Relaxed point defects in Be2TePo (P3m1)

Each is one defect in a periodic cell, named by the atoms that it adds and removes. Nearby atoms may have rearranged, and its site needn't be the most stable one. Unless it was free, the lattice is the bulk crystal's, which may come from another functional.

One interstitial H atom (Be24HPo12Te12, charge +1), loosely relaxed in r2SCAN+rVV10:
49
Lattice="8.0883 0 -6.6805 -4.0441 7.0047 -6.6805 4.0441 7.0047 6.6805" pbc="T T T"
Po 5.948 8.118 -7.657
Po 4.057 4.72 -7.624
Po 1.958 8.191 -7.616
H 7.007 9.781 -7.492
Be 8.054 2.333 -6.712
Be -1.963 5.847 -6.699
Be 2.008 5.857 -6.711
Be 3.946 9.364 -6.697
Be 6.117 5.736 -6.642
Te 4.05 2.37 -4.271
Te 8.083 2.368 -4.276
Te -1.992 5.857 -4.278
Te 2.039 5.867 -4.274
Te 0 9.373 -4.259
Te 4.045 9.371 -4.27
Te 8.081 9.382 -4.259
Te 6.078 12.88 -4.269
Te 6.086 5.855 -4.239
Be -2.025 8.199 -3.55
Be 6.067 1.203 -3.478
Be 0.029 4.692 -3.482
Be 4.052 4.696 -3.47
Be 8.117 4.696 -3.47
Be 2.026 8.199 -3.497
Be 6.062 8.202 -3.48
Be 4.06 11.708 -3.485
Be 8.106 11.727 -3.495
Po 1.995 8.175 -0.959
Po -0.024 11.785 -0.965
Po 1.979 1.172 -0.947
Po 0.021 4.664 -0.939
Po 4.042 4.684 -0.934
Po 8.08 4.674 -0.936
Po 6.035 8.206 -0.942
Po 10.082 8.202 -0.946
Po 4.059 11.67 -0.946
Be 3.987 2.353 -0.027
Be 2.018 5.843 -0.029
Be 6.059 5.859 -0.038
Be 10.056 5.879 -0.019
Be 4.007 9.348 -0.031
Be 0.076 9.356 0.021
Be 8.065 9.352 -0.024
Te 2.028 5.878 2.406
Te 6.088 5.874 2.402
Te 4.047 9.368 2.405
Be 4.06 4.716 3.154
Be 2.032 8.208 3.194
Be 6.074 8.206 3.188

One interstitial H atom (Be24HPo12Te12, charge -1), loosely relaxed in r2SCAN+rVV10:
49
Lattice="8.0883 0 -6.6805 -4.0441 7.0047 -6.6805 4.0441 7.0047 6.6805" pbc="T T T"
Be 3.993 5.604 -9.851
Be 2.826 7.646 -9.852
H 3.941 6.932 -9.322
Po 3.999 4.638 -7.554
Po 1.98 8.151 -7.56
Po 6.07 8.167 -7.619
Be 8.049 2.296 -6.728
Be 6.008 5.827 -6.686
Be 4.02 9.292 -6.687
Be 2 5.826 -6.644
Be 8.061 9.292 -6.633
Te 5.944 12.776 -4.355
Te 8.185 2.349 -4.294
Te 4.046 2.355 -4.256
Te 6.05 5.818 -4.252
Te -1.952 5.919 -4.291
Te 0.092 9.392 -4.282
Te 1.991 5.843 -4.223
Te 4.068 9.311 -4.245
Te 8.099 9.337 -4.238
Be 4.009 4.639 -3.505
Be -0.016 4.653 -3.455
Be 8.078 4.663 -3.473
Be -1.893 8.247 -3.511
Be 2.054 8.168 -3.458
Be 6.135 8.158 -3.489
Be 3.99 11.644 -3.452
Po 1.99 1.156 -0.962
Po -0.052 4.65 -0.916
Po 8.043 4.627 -0.936
Po 4.006 4.658 -0.943
Po 1.989 8.152 -0.92
Po 6.03 8.153 -0.933
Po 10.062 8.156 -0.939
Po -0.021 11.643 -0.922
Po 4.025 11.661 -0.92
Be 10.071 5.815 -0.087
Be 3.992 2.336 -0.048
Be 1.982 5.808 -0.025
Be 6.023 5.819 -0.029
Be 4.004 9.316 -0.023
Be 8.024 9.303 0.023
Be 1.988 12.834 -0.045
Te 2.021 5.819 2.418
Te 6.048 5.865 2.415
Te 4.011 9.33 2.415
Be 4.057 4.697 3.217
Be 1.974 8.161 3.186
Be 6.091 8.238 3.16

One interstitial H atom (Be48HPo24Te24, atomic moments summing to 0.6 μB), relaxed in r2SCAN+rVV10:
97
Lattice="0 0 13.361 12.1324 7.0047 0 0 14.0093 0" pbc="T T T"
Te 4.03 2.34 2.417
Te 2.011 5.841 2.413
Te 6.076 5.844 2.408
Te 10.107 5.841 2.417
Te 4.037 9.338 2.418
Te 8.081 9.349 2.416
Te 12.121 9.343 2.411
Te 2.02 12.828 2.408
Te 10.104 12.842 2.41
Te 6.062 12.851 2.435
Te 8.078 16.343 2.436
Te 12.119 16.343 2.417
Be 2.003 1.155 3.173
Be 4.042 4.684 3.171
Be 8.086 4.67 3.214
Be 2.007 8.176 3.208
Be 6.06 8.176 3.205
Be 10.096 8.176 3.207
Be 4.041 11.67 3.214
Be 8.081 11.681 3.22
Be 12.122 11.675 3.212
Be 6.041 15.188 3.241
Be 10.097 15.171 3.218
Be 12.123 18.677 3.205
Po 0.018 4.661 5.749
Po 4.083 4.777 5.705
Po 1.99 8.194 5.747
Po 6.055 8.188 5.748
Po 10.077 8.185 5.747
Po 1.946 15.089 5.707
Po 12.11 18.681 5.747
Po 4.05 11.665 5.755
Po 8.067 11.702 5.762
Po 5.951 15.247 5.785
Po 10.08 15.173 5.76
Po 8.094 18.676 5.756
Be 2.038 5.867 6.637
Be 12.12 9.319 6.638
Be 10.124 12.835 6.647
Be 6.117 5.866 6.664
Be 10.108 5.852 6.657
Be 4.033 9.337 6.655
Be 8.074 9.363 6.657
Be 2.024 12.788 6.661
Be 6.045 12.895 6.659
Be 8.042 16.338 6.659
Be 12.104 16.352 6.655
Be 3.826 2.46 6.761
H 2.609 3.18 7.118
Te 0.015 2.325 9.087
Te 2.036 5.827 9.086
Te 6.072 5.833 9.103
Te 4.049 9.333 9.099
Te 8.093 9.346 9.1
Te 2.028 12.835 9.102
Te 6.073 12.832 9.104
Te 10.115 12.835 9.092
Te 8.096 16.341 9.106
Te 12.128 16.334 9.1
Te 10.117 19.843 9.1
Te 4.094 16.312 9.188
Be 0.005 4.662 9.876
Be 4.048 4.655 9.901
Be 2.022 8.161 9.884
Be 6.07 8.169 9.889
Be 10.117 8.172 9.884
Be 0.002 11.665 9.889
Be 4.045 11.667 9.894
Be 8.091 11.673 9.899
Be 6.104 15.149 9.931
Be 2.032 15.172 9.903
Be 10.108 15.168 9.896
Be 8.091 18.676 9.895
Po 2.015 1.163 12.441
Po 0.005 4.666 12.421
Po 4.043 4.677 12.439
Po 8.09 4.67 12.436
Po 2.02 8.173 12.427
Po 6.066 8.173 12.429
Po 10.108 8.173 12.426
Po 4.044 11.672 12.436
Po 8.087 11.674 12.444
Po 10.11 15.178 12.44
Po 12.13 18.676 12.428
Po 6.072 15.174 12.463
Be 4.045 2.34 13.333
Be 2.024 5.844 13.331
Be 6.076 5.843 13.327
Be 10.117 5.841 13.332
Be 0.005 9.341 13.332
Be 4.047 9.339 13.333
Be 8.093 9.34 13.332
Be 12.131 9.342 13.329
Be 2.025 12.836 13.328
Be 6.069 12.842 13.35
Be 10.122 12.841 13.326
Be 8.096 16.348 13.351
